Relaxed structures from a DFT study of these cases:
- a 2-atom Ag cluster on Ru(0001), with a quarter layer of O in hcp hollows (2×2)
- a single Ag adatom on Ru(0001), with a quarter layer of O in hcp hollows (2×2)
- a 3-atom Ag cluster on Ru(0001), with a quarter layer of O in hcp hollows (2×2)
- a 4-atom Ag cluster on Ru(0001), with a quarter layer of O in hcp hollows (2×2)
- a 5-atom Ag cluster on Ru(0001), with a quarter layer of O in hcp hollows (2×2)
- a 6-atom Ag cluster on Ru(0001), with a quarter layer of O in hcp hollows (2×2)

They can include metastable forms and reference structures, such as a clean host or a free molecule. Learned potentials proposed many of the starting structures, and made any amorphous part.

A slab (AgO4Ru64), relaxed in r2SCAN+rVV10 with the first 32 atoms held:
69
Lattice="10.788 0 0 -5.394 9.3427 0 0 0 26" pbc="T T F"
Ru -0.004 1.56 2
Ru 2.693 1.56 2
Ru 5.39 1.56 2
Ru 8.087 1.56 2
Ru -1.353 3.896 2
Ru 1.344 3.896 2
Ru 4.041 3.896 2
Ru 6.738 3.896 2
Ru -2.701 6.231 2
Ru -0.004 6.231 2
Ru 2.693 6.231 2
Ru 5.39 6.231 2
Ru -4.05 8.567 2
Ru -1.353 8.567 2
Ru 1.344 8.567 2
Ru 4.041 8.567 2
Ru 1.344 0.781 4.126
Ru 4.041 0.781 4.126
Ru 6.738 0.781 4.126
Ru 9.435 0.781 4.126
Ru -0.004 3.117 4.126
Ru 2.693 3.117 4.126
Ru 5.39 3.117 4.126
Ru 8.087 3.117 4.126
Ru -1.353 5.453 4.126
Ru 1.344 5.453 4.126
Ru 4.041 5.453 4.126
Ru 6.738 5.453 4.126
Ru -2.701 7.788 4.126
Ru -0.004 7.788 4.126
Ru 2.693 7.788 4.126
Ru 5.39 7.788 4.126
Ru -0.004 1.557 6.219
Ru 5.39 1.56 6.216
Ru -2.703 6.232 6.219
Ru 2.695 6.232 6.219
Ru 2.696 1.532 6.271
Ru 8.085 1.532 6.271
Ru -1.329 3.909 6.269
Ru 1.321 3.909 6.268
Ru 4.067 3.907 6.271
Ru 6.713 3.908 6.27
Ru -0.004 6.204 6.269
Ru 5.39 6.203 6.271
Ru -4.025 8.581 6.271
Ru -1.376 8.583 6.27
Ru 1.367 8.582 6.271
Ru 4.017 8.581 6.269
Ru 2.692 3.118 8.276
Ru 8.087 3.117 8.275
Ru -0.004 7.788 8.275
Ru 5.389 7.788 8.269
Ru 1.427 0.734 8.368
Ru 3.962 0.736 8.371
Ru 6.816 0.736 8.37
Ru 9.351 0.734 8.368
Ru -0.004 3.177 8.37
Ru 5.39 3.208 8.371
Ru -1.302 5.423 8.37
Ru 1.292 5.422 8.37
Ru 4.123 5.404 8.368
Ru 6.655 5.403 8.369
Ru -2.7 7.885 8.369
Ru 2.692 7.885 8.368
O -0.006 1.519 9.509
O 5.389 1.56 9.506
O -2.737 6.252 9.509
O 2.727 6.253 9.509
Ag -0.001 4.672 10.645

A slab (AgO4Ru64), relaxed in r2SCAN+rVV10 with the first 32 atoms held:
69
Lattice="10.788 0 0 -5.394 9.3427 0 0 0 26" pbc="T T F"
Ru -0.004 1.56 2
Ru 2.693 1.56 2
Ru 5.39 1.56 2
Ru 8.087 1.56 2
Ru -1.353 3.896 2
Ru 1.344 3.896 2
Ru 4.041 3.896 2
Ru 6.738 3.896 2
Ru -2.701 6.231 2
Ru -0.004 6.231 2
Ru 2.693 6.231 2
Ru 5.39 6.231 2
Ru -4.05 8.567 2
Ru -1.353 8.567 2
Ru 1.344 8.567 2
Ru 4.041 8.567 2
Ru 1.344 0.781 4.126
Ru 4.041 0.781 4.126
Ru 6.738 0.781 4.126
Ru 9.435 0.781 4.126
Ru -0.004 3.117 4.126
Ru 2.693 3.117 4.126
Ru 5.39 3.117 4.126
Ru 8.087 3.117 4.126
Ru -1.353 5.453 4.126
Ru 1.344 5.453 4.126
Ru 4.041 5.453 4.126
Ru 6.738 5.453 4.126
Ru -2.701 7.788 4.126
Ru -0.004 7.788 4.126
Ru 2.693 7.788 4.126
Ru 5.39 7.788 4.126
Ru -0.003 1.559 6.218
Ru 5.389 1.559 6.217
Ru -2.701 6.23 6.216
Ru 2.693 6.236 6.225
Ru 2.693 1.532 6.267
Ru 8.087 1.528 6.276
Ru -1.325 3.913 6.264
Ru 1.322 3.909 6.272
Ru 4.063 3.909 6.272
Ru 6.711 3.913 6.264
Ru -0.004 6.203 6.271
Ru 5.39 6.203 6.271
Ru -4.026 8.576 6.267
Ru -1.377 8.576 6.267
Ru 1.363 8.579 6.266
Ru 4.022 8.579 6.266
Ru 2.693 3.116 8.271
Ru 8.087 3.126 8.265
Ru -0.001 7.789 8.271
Ru 5.387 7.789 8.271
Ru 1.435 0.729 8.359
Ru 3.95 0.729 8.359
Ru 6.795 0.739 8.387
Ru 9.378 0.739 8.387
Ru -0.006 3.212 8.374
Ru 5.391 3.212 8.374
Ru -1.274 5.402 8.371
Ru 1.263 5.41 8.37
Ru 4.122 5.41 8.37
Ru 6.659 5.402 8.371
Ru -2.701 7.873 8.363
Ru 2.693 7.877 8.366
O 0.063 1.556 9.511
O 5.322 1.556 9.511
O -2.701 6.231 9.502
O 2.693 6.23 9.502
Ag 8.087 1.715 10.605

A slab (AgO4Ru64), relaxed in RPBE with the first 32 atoms held:
69
Lattice="10.788 0 0 -5.394 9.3427 0 0 0 26" pbc="T T F"
Ru -0.004 1.56 2
Ru 2.693 1.56 2
Ru 5.39 1.56 2
Ru 8.087 1.56 2
Ru -1.353 3.896 2
Ru 1.344 3.896 2
Ru 4.041 3.896 2
Ru 6.738 3.896 2
Ru -2.701 6.231 2
Ru -0.004 6.231 2
Ru 2.693 6.231 2
Ru 5.39 6.231 2
Ru -4.05 8.567 2
Ru -1.353 8.567 2
Ru 1.344 8.567 2
Ru 4.041 8.567 2
Ru 1.344 0.781 4.126
Ru 4.041 0.781 4.126
Ru 6.738 0.781 4.126
Ru 9.435 0.781 4.126
Ru -0.004 3.117 4.126
Ru 2.693 3.117 4.126
Ru 5.39 3.117 4.126
Ru 8.087 3.117 4.126
Ru -1.353 5.453 4.126
Ru 1.344 5.453 4.126
Ru 4.041 5.453 4.126
Ru 6.738 5.453 4.126
Ru -2.701 7.788 4.126
Ru -0.004 7.788 4.126
Ru 2.693 7.788 4.126
Ru 5.39 7.788 4.126
Ru 2.695 1.537 6.322
Ru 8.085 1.537 6.322
Ru -0.004 1.56 6.261
Ru 5.39 1.56 6.258
Ru -1.333 3.907 6.324
Ru 1.325 3.907 6.325
Ru 4.062 3.905 6.322
Ru 6.717 3.905 6.322
Ru -2.701 6.231 6.262
Ru -0.004 6.208 6.325
Ru 2.692 6.231 6.262
Ru 5.39 6.207 6.321
Ru -4.029 8.579 6.321
Ru -1.371 8.58 6.322
Ru 1.363 8.58 6.322
Ru 4.02 8.579 6.321
Ru 2.694 3.116 8.368
Ru 8.085 3.116 8.368
Ru -0.004 7.79 8.368
Ru 5.39 7.788 8.358
Ru 1.419 0.738 8.463
Ru 3.971 0.741 8.468
Ru 6.808 0.741 8.467
Ru 9.36 0.738 8.463
Ru -0.004 3.166 8.477
Ru 5.39 3.198 8.468
Ru -1.311 5.428 8.477
Ru 1.302 5.428 8.477
Ru 4.116 5.409 8.463
Ru 6.663 5.409 8.464
Ru -2.701 7.875 8.464
Ru 2.693 7.875 8.464
O -0.004 1.507 9.664
O 5.39 1.56 9.661
O -2.747 6.258 9.664
O 2.739 6.258 9.664
Ag -0.003 4.673 10.838

A slab (AgO4Ru64), relaxed in PBEsol with the first 32 atoms held:
69
Lattice="10.788 0 0 -5.394 9.3427 0 0 0 26" pbc="T T F"
Ru -0.004 1.56 2
Ru 2.693 1.56 2
Ru 5.39 1.56 2
Ru 8.087 1.56 2
Ru -1.353 3.896 2
Ru 1.344 3.896 2
Ru 4.041 3.896 2
Ru 6.738 3.896 2
Ru -2.701 6.231 2
Ru -0.004 6.231 2
Ru 2.693 6.231 2
Ru 5.39 6.231 2
Ru -4.05 8.567 2
Ru -1.353 8.567 2
Ru 1.344 8.567 2
Ru 4.041 8.567 2
Ru 1.344 0.781 4.126
Ru 4.041 0.781 4.126
Ru 6.738 0.781 4.126
Ru 9.435 0.781 4.126
Ru -0.004 3.117 4.126
Ru 2.693 3.117 4.126
Ru 5.39 3.117 4.126
Ru 8.087 3.117 4.126
Ru -1.353 5.453 4.126
Ru 1.344 5.453 4.126
Ru 4.041 5.453 4.126
Ru 6.738 5.453 4.126
Ru -2.701 7.788 4.126
Ru -0.004 7.788 4.126
Ru 2.693 7.788 4.126
Ru 5.39 7.788 4.126
Ru -0.004 1.558 6.215
Ru 5.39 1.56 6.212
Ru -2.703 6.232 6.215
Ru 2.695 6.232 6.215
Ru 2.695 1.535 6.261
Ru 8.084 1.535 6.261
Ru -1.331 3.908 6.261
Ru 1.323 3.908 6.261
Ru 4.064 3.906 6.261
Ru 6.715 3.906 6.261
Ru -0.004 6.207 6.261
Ru 5.39 6.205 6.261
Ru -4.027 8.58 6.261
Ru -1.373 8.582 6.261
Ru 1.365 8.581 6.261
Ru 4.019 8.58 6.261
Ru 2.693 3.117 8.266
Ru 8.087 3.117 8.266
Ru -0.004 7.788 8.266
Ru 5.39 7.788 8.258
Ru 1.424 0.736 8.351
Ru 3.967 0.739 8.354
Ru 6.812 0.739 8.354
Ru 9.356 0.736 8.351
Ru -0.004 3.17 8.357
Ru 5.39 3.202 8.354
Ru -1.307 5.426 8.358
Ru 1.298 5.426 8.358
Ru 4.12 5.406 8.351
Ru 6.659 5.406 8.351
Ru -2.701 7.88 8.351
Ru 2.692 7.88 8.351
O -0.004 1.513 9.49
O 5.39 1.56 9.488
O -2.742 6.255 9.49
O 2.734 6.255 9.49
Ag -0.003 4.673 10.605

A slab (Ag2O4Ru64), relaxed in r2SCAN+rVV10 with the first 32 atoms held:
70
Lattice="10.788 0 0 -5.394 9.3427 0 0 0 26" pbc="T T F"
Ru -0.004 1.56 2
Ru 2.693 1.56 2
Ru 5.39 1.56 2
Ru 8.087 1.56 2
Ru -1.353 3.896 2
Ru 1.344 3.896 2
Ru 4.041 3.896 2
Ru 6.738 3.896 2
Ru -2.701 6.231 2
Ru -0.004 6.231 2
Ru 2.693 6.231 2
Ru 5.39 6.231 2
Ru -4.05 8.567 2
Ru -1.353 8.567 2
Ru 1.344 8.567 2
Ru 4.041 8.567 2
Ru 1.344 0.781 4.126
Ru 4.041 0.781 4.126
Ru 6.738 0.781 4.126
Ru 9.435 0.781 4.126
Ru -0.004 3.117 4.126
Ru 2.693 3.117 4.126
Ru 5.39 3.117 4.126
Ru 8.087 3.117 4.126
Ru -1.353 5.453 4.126
Ru 1.344 5.453 4.126
Ru 4.041 5.453 4.126
Ru 6.738 5.453 4.126
Ru -2.701 7.788 4.126
Ru -0.004 7.788 4.126
Ru 2.693 7.788 4.126
Ru 5.39 7.788 4.126
Ru -0.001 1.561 6.23
Ru 5.393 1.561 6.213
Ru -2.702 6.231 6.218
Ru 2.696 6.233 6.214
Ru 2.691 1.536 6.265
Ru 8.087 1.531 6.273
Ru -1.333 3.905 6.272
Ru 1.322 3.906 6.264
Ru 4.063 3.908 6.262
Ru 6.715 3.905 6.262
Ru -0.002 6.198 6.273
Ru 5.387 6.206 6.263
Ru -4.032 8.578 6.272
Ru -1.38 8.585 6.271
Ru 1.369 8.58 6.269
Ru 4.016 8.581 6.273
Ru 2.69 3.115 8.266
Ru 8.085 3.116 8.271
Ru 6.642 5.397 8.348
Ru -0.003 7.789 8.295
Ru 5.388 7.788 8.271
Ru 1.421 0.741 8.371
Ru 6.82 0.732 8.374
Ru 9.355 0.735 8.372
Ru 3.974 0.766 8.366
Ru -0.001 3.205 8.371
Ru 5.39 3.216 8.356
Ru -1.286 5.401 8.384
Ru 1.298 5.401 8.366
Ru 4.127 5.403 8.356
Ru -2.712 7.873 8.385
Ru 2.692 7.884 8.375
O -0.01 1.558 9.507
O 5.412 1.609 9.513
O -2.78 6.187 9.498
O 2.745 6.228 9.514
Ag 0.082 6.273 10.654
Ag -1.286 8.624 10.655

A slab (Ag2O4Ru64), relaxed in RPBE with the first 32 atoms held:
70
Lattice="10.788 0 0 -5.394 9.3427 0 0 0 26" pbc="T T F"
Ru -0.004 1.56 2
Ru 2.693 1.56 2
Ru 5.39 1.56 2
Ru 8.087 1.56 2
Ru -1.353 3.896 2
Ru 1.344 3.896 2
Ru 4.041 3.896 2
Ru 6.738 3.896 2
Ru -2.701 6.231 2
Ru -0.004 6.231 2
Ru 2.693 6.231 2
Ru 5.39 6.231 2
Ru -4.05 8.567 2
Ru -1.353 8.567 2
Ru 1.344 8.567 2
Ru 4.041 8.567 2
Ru 1.344 0.781 4.126
Ru 4.041 0.781 4.126
Ru 6.738 0.781 4.126
Ru 9.435 0.781 4.126
Ru -0.004 3.117 4.126
Ru 2.693 3.117 4.126
Ru 5.39 3.117 4.126
Ru 8.087 3.117 4.126
Ru -1.353 5.453 4.126
Ru 1.344 5.453 4.126
Ru 4.041 5.453 4.126
Ru 6.738 5.453 4.126
Ru -2.701 7.788 4.126
Ru -0.004 7.788 4.126
Ru 2.693 7.788 4.126
Ru 5.39 7.788 4.126
Ru 2.692 1.538 6.319
Ru 8.087 1.535 6.325
Ru -0.002 1.561 6.27
Ru 5.391 1.56 6.254
Ru -1.337 3.905 6.325
Ru 1.325 3.906 6.319
Ru 4.059 3.905 6.309
Ru 6.719 3.903 6.31
Ru -2.701 6.231 6.259
Ru -0.003 6.206 6.332
Ru 2.694 6.232 6.255
Ru 5.386 6.211 6.309
Ru -4.034 8.576 6.325
Ru -1.374 8.581 6.332
Ru 1.361 8.576 6.326
Ru 4.019 8.579 6.325
Ru 2.691 3.116 8.357
Ru 8.085 3.115 8.36
Ru 5.391 3.207 8.446
Ru 4.12 5.408 8.446
Ru 6.65 5.401 8.435
Ru -0.007 7.787 8.411
Ru 5.387 7.788 8.36
Ru 1.412 0.745 8.468
Ru 6.813 0.739 8.469
Ru 9.366 0.742 8.468
Ru 3.984 0.77 8.472
Ru -0.001 3.193 8.468
Ru -1.296 5.403 8.487
Ru 1.305 5.409 8.472
Ru -2.716 7.862 8.486
Ru 2.693 7.874 8.469
O -2.797 6.175 9.649
O -0.008 1.557 9.662
O 5.423 1.625 9.664
O 2.766 6.226 9.664
Ag 0.075 6.23 10.867
Ag -1.323 8.639 10.866

A slab (Ag2O4Ru64), relaxed in PBEsol with the first 32 atoms held:
70
Lattice="10.788 0 0 -5.394 9.3427 0 0 0 26" pbc="T T F"
Ru -0.004 1.56 2
Ru 2.693 1.56 2
Ru 5.39 1.56 2
Ru 8.087 1.56 2
Ru -1.353 3.896 2
Ru 1.344 3.896 2
Ru 4.041 3.896 2
Ru 6.738 3.896 2
Ru -2.701 6.231 2
Ru -0.004 6.231 2
Ru 2.693 6.231 2
Ru 5.39 6.231 2
Ru -4.05 8.567 2
Ru -1.353 8.567 2
Ru 1.344 8.567 2
Ru 4.041 8.567 2
Ru 1.344 0.781 4.126
Ru 4.041 0.781 4.126
Ru 6.738 0.781 4.126
Ru 9.435 0.781 4.126
Ru -0.004 3.117 4.126
Ru 2.693 3.117 4.126
Ru 5.39 3.117 4.126
Ru 8.087 3.117 4.126
Ru -1.353 5.453 4.126
Ru 1.344 5.453 4.126
Ru 4.041 5.453 4.126
Ru 6.738 5.453 4.126
Ru -2.701 7.788 4.126
Ru -0.004 7.788 4.126
Ru 2.693 7.788 4.126
Ru 5.39 7.788 4.126
Ru -0.001 1.561 6.225
Ru 5.392 1.561 6.209
Ru -2.702 6.231 6.214
Ru 2.695 6.233 6.21
Ru 2.691 1.537 6.257
Ru 8.087 1.533 6.264
Ru -1.335 3.904 6.263
Ru 1.324 3.905 6.258
Ru 4.061 3.907 6.251
Ru 6.717 3.904 6.252
Ru -0.002 6.2 6.264
Ru 5.386 6.208 6.252
Ru -4.034 8.577 6.263
Ru -1.378 8.584 6.264
Ru 1.366 8.579 6.261
Ru 4.018 8.58 6.264
Ru 2.69 3.115 8.256
Ru 8.085 3.115 8.26
Ru 5.39 3.211 8.339
Ru 4.123 5.405 8.339
Ru 6.645 5.399 8.331
Ru -0.003 7.789 8.288
Ru 5.388 7.788 8.26
Ru 1.417 0.743 8.356
Ru 6.816 0.735 8.357
Ru 9.361 0.738 8.355
Ru 3.979 0.77 8.355
Ru -0.002 3.199 8.357
Ru -1.291 5.401 8.368
Ru 1.303 5.404 8.355
Ru -2.715 7.867 8.368
Ru 2.692 7.879 8.357
O -0.008 1.557 9.488
O 5.417 1.611 9.493
O -2.781 6.185 9.476
O 2.751 6.228 9.494
Ag 0.065 6.268 10.615
Ag -1.294 8.611 10.616

A slab (Ag3O4Ru64), relaxed in r2SCAN+rVV10 with the first 32 atoms held:
71
Lattice="10.788 0 0 -5.394 9.3427 0 0 0 26" pbc="T T F"
Ru -0.004 1.56 2
Ru 2.693 1.56 2
Ru 5.39 1.56 2
Ru 8.087 1.56 2
Ru -1.353 3.896 2
Ru 1.344 3.896 2
Ru 4.041 3.896 2
Ru 6.738 3.896 2
Ru -2.701 6.231 2
Ru -0.004 6.231 2
Ru 2.693 6.231 2
Ru 5.39 6.231 2
Ru -4.05 8.567 2
Ru -1.353 8.567 2
Ru 1.344 8.567 2
Ru 4.041 8.567 2
Ru 1.344 0.781 4.126
Ru 4.041 0.781 4.126
Ru 6.738 0.781 4.126
Ru 9.435 0.781 4.126
Ru -0.004 3.117 4.126
Ru 2.693 3.117 4.126
Ru 5.39 3.117 4.126
Ru 8.087 3.117 4.126
Ru -1.353 5.453 4.126
Ru 1.344 5.453 4.126
Ru 4.041 5.453 4.126
Ru 6.738 5.453 4.126
Ru -2.701 7.788 4.126
Ru -0.004 7.788 4.126
Ru 2.693 7.788 4.126
Ru 5.39 7.788 4.126
Ru -0.007 1.558 6.212
Ru 5.392 1.558 6.213
Ru -2.701 6.231 6.233
Ru 2.693 6.234 6.213
Ru 2.693 1.528 6.273
Ru 8.087 1.535 6.259
Ru -1.33 3.909 6.271
Ru 1.317 3.911 6.272
Ru 4.069 3.911 6.273
Ru 6.716 3.91 6.27
Ru -0.005 6.205 6.271
Ru 5.391 6.205 6.271
Ru -4.026 8.579 6.271
Ru -1.376 8.579 6.27
Ru 1.366 8.579 6.259
Ru 4.02 8.579 6.258
Ru 6.828 0.729 8.349
Ru 9.345 0.729 8.349
Ru 2.693 3.117 8.319
Ru 8.087 3.118 8.268
Ru -0.006 7.788 8.268
Ru 5.391 7.788 8.268
Ru 2.693 7.893 8.349
Ru 1.4 0.728 8.37
Ru 3.985 0.727 8.371
Ru -0.022 3.193 8.372
Ru 5.409 3.193 8.371
Ru -1.278 5.409 8.377
Ru 1.269 5.43 8.371
Ru 4.116 5.431 8.371
Ru 6.662 5.408 8.377
Ru -2.701 7.876 8.377
O -0.07 1.522 9.512
O 5.454 1.523 9.512
O -2.703 6.232 9.511
O 2.692 6.307 9.512
Ag 2.692 1.519 10.694
Ag 1.307 3.917 10.695
Ag 4.078 3.917 10.694

A slab (Ag3O4Ru64), relaxed in r2SCAN+rVV10 with the first 32 atoms held:
71
Lattice="10.788 0 0 -5.394 9.3427 0 0 0 26" pbc="T T F"
Ru -0.004 1.56 2
Ru 2.693 1.56 2
Ru 5.39 1.56 2
Ru 8.087 1.56 2
Ru -1.353 3.896 2
Ru 1.344 3.896 2
Ru 4.041 3.896 2
Ru 6.738 3.896 2
Ru -2.701 6.231 2
Ru -0.004 6.231 2
Ru 2.693 6.231 2
Ru 5.39 6.231 2
Ru -4.05 8.567 2
Ru -1.353 8.567 2
Ru 1.344 8.567 2
Ru 4.041 8.567 2
Ru 1.344 0.781 4.126
Ru 4.041 0.781 4.126
Ru 6.738 0.781 4.126
Ru 9.435 0.781 4.126
Ru -0.004 3.117 4.126
Ru 2.693 3.117 4.126
Ru 5.39 3.117 4.126
Ru 8.087 3.117 4.126
Ru -1.353 5.453 4.126
Ru 1.344 5.453 4.126
Ru 4.041 5.453 4.126
Ru 6.738 5.453 4.126
Ru -2.701 7.788 4.126
Ru -0.004 7.788 4.126
Ru 2.693 7.788 4.126
Ru 5.39 7.788 4.126
Ru -0.007 1.558 6.214
Ru 5.392 1.562 6.213
Ru -2.699 6.232 6.228
Ru 2.696 6.232 6.213
Ru 2.694 1.527 6.274
Ru 8.085 1.533 6.266
Ru -1.33 3.908 6.27
Ru 1.317 3.913 6.273
Ru 4.067 3.91 6.271
Ru 6.712 3.91 6.272
Ru -0.003 6.204 6.268
Ru 5.39 6.201 6.273
Ru -4.027 8.58 6.27
Ru -1.376 8.581 6.266
Ru 1.367 8.579 6.265
Ru 4.017 8.578 6.265
Ru 2.695 3.118 8.295
Ru 8.087 3.117 8.269
Ru -0.007 7.787 8.269
Ru 5.39 7.789 8.269
Ru 1.406 0.733 8.378
Ru 3.985 0.732 8.372
Ru 6.82 0.733 8.361
Ru 9.344 0.728 8.359
Ru -0.016 3.196 8.378
Ru 5.392 3.213 8.373
Ru -1.279 5.413 8.375
Ru 1.274 5.427 8.372
Ru 4.123 5.407 8.373
Ru 6.656 5.405 8.374
Ru -2.699 7.874 8.374
Ru 2.692 7.885 8.361
O -0.066 1.526 9.513
O 5.429 1.562 9.513
O -2.709 6.229 9.508
O 2.712 6.268 9.513
Ag 2.75 1.555 10.672
Ag 1.36 3.951 10.673
Ag 3.032 3.32 12.63

A slab (Ag3O4Ru64), relaxed in r2SCAN+rVV10 with the first 32 atoms held:
71
Lattice="10.788 0 0 -5.394 9.3427 0 0 0 26" pbc="T T F"
Ru -0.004 1.56 2
Ru 2.693 1.56 2
Ru 5.39 1.56 2
Ru 8.087 1.56 2
Ru -1.353 3.896 2
Ru 1.344 3.896 2
Ru 4.041 3.896 2
Ru 6.738 3.896 2
Ru -2.701 6.231 2
Ru -0.004 6.231 2
Ru 2.693 6.231 2
Ru 5.39 6.231 2
Ru -4.05 8.567 2
Ru -1.353 8.567 2
Ru 1.344 8.567 2
Ru 4.041 8.567 2
Ru 1.344 0.781 4.126
Ru 4.041 0.781 4.126
Ru 6.738 0.781 4.126
Ru 9.435 0.781 4.126
Ru -0.004 3.117 4.126
Ru 2.693 3.117 4.126
Ru 5.39 3.117 4.126
Ru 8.087 3.117 4.126
Ru -1.353 5.453 4.126
Ru 1.344 5.453 4.126
Ru 4.041 5.453 4.126
Ru 6.738 5.453 4.126
Ru -2.701 7.788 4.126
Ru -0.004 7.788 4.126
Ru 2.693 7.788 4.126
Ru 5.39 7.788 4.126
Ru -0.006 1.563 6.228
Ru 5.389 1.563 6.213
Ru -2.707 6.232 6.215
Ru 2.692 6.234 6.213
Ru 2.692 1.533 6.266
Ru 8.085 1.53 6.272
Ru -1.333 3.91 6.27
Ru 1.321 3.91 6.265
Ru 4.062 3.91 6.265
Ru 6.713 3.908 6.266
Ru -0.003 6.199 6.273
Ru 5.385 6.204 6.266
Ru -4.03 8.581 6.27
Ru -1.381 8.586 6.272
Ru 1.368 8.582 6.271
Ru 4.014 8.582 6.272
Ru 2.689 3.116 8.269
Ru 8.086 3.117 8.269
Ru -0.004 7.79 8.291
Ru 5.389 7.788 8.27
Ru 1.417 0.743 8.373
Ru 6.816 0.735 8.371
Ru 9.353 0.736 8.373
Ru 3.972 0.755 8.374
Ru -0.003 3.206 8.373
Ru 5.387 3.214 8.361
Ru -1.292 5.406 8.377
Ru 1.285 5.409 8.375
Ru 4.119 5.406 8.361
Ru 6.644 5.4 8.357
Ru -2.713 7.871 8.377
Ru 2.69 7.885 8.371
O -0.011 1.56 9.507
O 5.409 1.597 9.516
O -2.764 6.199 9.504
O 2.731 6.235 9.516
Ag 0.05 6.226 10.678
Ag -1.337 8.623 10.678
Ag -0.327 7.608 12.91

A slab (Ag3O4Ru64), relaxed in RPBE with the first 32 atoms held:
71
Lattice="10.788 0 0 -5.394 9.3427 0 0 0 26" pbc="T T F"
Ru -0.004 1.56 2
Ru 2.693 1.56 2
Ru 5.39 1.56 2
Ru 8.087 1.56 2
Ru -1.353 3.896 2
Ru 1.344 3.896 2
Ru 4.041 3.896 2
Ru 6.738 3.896 2
Ru -2.701 6.231 2
Ru -0.004 6.231 2
Ru 2.693 6.231 2
Ru 5.39 6.231 2
Ru -4.05 8.567 2
Ru -1.353 8.567 2
Ru 1.344 8.567 2
Ru 4.041 8.567 2
Ru 1.344 0.781 4.126
Ru 4.041 0.781 4.126
Ru 6.738 0.781 4.126
Ru 9.435 0.781 4.126
Ru -0.004 3.117 4.126
Ru 2.693 3.117 4.126
Ru 5.39 3.117 4.126
Ru 8.087 3.117 4.126
Ru -1.353 5.453 4.126
Ru 1.344 5.453 4.126
Ru 4.041 5.453 4.126
Ru 6.738 5.453 4.126
Ru -2.701 7.788 4.126
Ru -0.004 7.788 4.126
Ru 2.693 7.788 4.126
Ru 5.39 7.788 4.126
Ru 2.693 1.537 6.333
Ru 8.087 1.541 6.303
Ru -0.005 1.559 6.254
Ru 5.39 1.559 6.254
Ru -1.332 3.907 6.323
Ru 1.324 3.907 6.333
Ru 4.061 3.907 6.333
Ru 6.718 3.907 6.323
Ru -2.701 6.231 6.273
Ru -0.004 6.208 6.324
Ru 2.693 6.232 6.254
Ru 5.39 6.208 6.324
Ru -4.029 8.579 6.323
Ru -1.373 8.579 6.324
Ru 1.361 8.576 6.304
Ru 4.025 8.576 6.304
Ru 6.821 0.733 8.434
Ru 9.352 0.733 8.434
Ru 2.693 3.117 8.441
Ru 8.087 3.118 8.355
Ru -0.005 7.788 8.356
Ru 5.391 7.788 8.356
Ru 2.693 7.884 8.434
Ru 1.393 0.733 8.473
Ru 3.993 0.733 8.473
Ru -0.022 3.183 8.473
Ru 5.408 3.183 8.473
Ru -1.288 5.415 8.473
Ru 1.278 5.435 8.473
Ru 4.107 5.435 8.473
Ru 6.674 5.416 8.473
Ru -2.701 7.862 8.473
O -0.091 1.51 9.66
O 5.477 1.51 9.66
O -2.701 6.231 9.669
O 2.693 6.332 9.66
Ag 2.693 1.48 10.906
Ag 1.274 3.936 10.906
Ag 4.111 3.936 10.906

A slab (Ag3O4Ru64), relaxed in PBEsol with the first 32 atoms held:
71
Lattice="10.788 0 0 -5.394 9.3427 0 0 0 26" pbc="T T F"
Ru -0.004 1.56 2
Ru 2.693 1.56 2
Ru 5.39 1.56 2
Ru 8.087 1.56 2
Ru -1.353 3.896 2
Ru 1.344 3.896 2
Ru 4.041 3.896 2
Ru 6.738 3.896 2
Ru -2.701 6.231 2
Ru -0.004 6.231 2
Ru 2.693 6.231 2
Ru 5.39 6.231 2
Ru -4.05 8.567 2
Ru -1.353 8.567 2
Ru 1.344 8.567 2
Ru 4.041 8.567 2
Ru 1.344 0.781 4.126
Ru 4.041 0.781 4.126
Ru 6.738 0.781 4.126
Ru 9.435 0.781 4.126
Ru -0.004 3.117 4.126
Ru 2.693 3.117 4.126
Ru 5.39 3.117 4.126
Ru 8.087 3.117 4.126
Ru -1.353 5.453 4.126
Ru 1.344 5.453 4.126
Ru 4.041 5.453 4.126
Ru 6.738 5.453 4.126
Ru -2.701 7.788 4.126
Ru -0.004 7.788 4.126
Ru 2.693 7.788 4.126
Ru 5.39 7.788 4.126
Ru 8.087 1.538 6.248
Ru -0.006 1.558 6.209
Ru 5.392 1.558 6.209
Ru -2.701 6.231 6.228
Ru 2.693 6.234 6.209
Ru 1.363 8.578 6.248
Ru 4.022 8.578 6.248
Ru 2.693 1.53 6.265
Ru -1.332 3.909 6.262
Ru 1.318 3.91 6.265
Ru 4.067 3.91 6.265
Ru 6.717 3.909 6.262
Ru -0.005 6.207 6.262
Ru 5.391 6.207 6.263
Ru -4.028 8.578 6.262
Ru -1.375 8.578 6.263
Ru 6.825 0.731 8.33
Ru 9.348 0.731 8.331
Ru 2.693 3.117 8.311
Ru 8.087 3.118 8.256
Ru -0.005 7.788 8.257
Ru 5.391 7.788 8.257
Ru 2.693 7.889 8.331
Ru 1.395 0.729 8.358
Ru 3.99 0.729 8.358
Ru -0.024 3.187 8.357
Ru 5.41 3.187 8.357
Ru -1.283 5.412 8.361
Ru 1.274 5.435 8.358
Ru 4.112 5.435 8.358
Ru 6.669 5.412 8.361
Ru -2.701 7.869 8.361
O -0.075 1.519 9.491
O 5.461 1.519 9.491
O -2.701 6.231 9.494
O 2.693 6.313 9.491
Ag 2.693 1.525 10.65
Ag 1.314 3.913 10.65
Ag 4.071 3.913 10.65
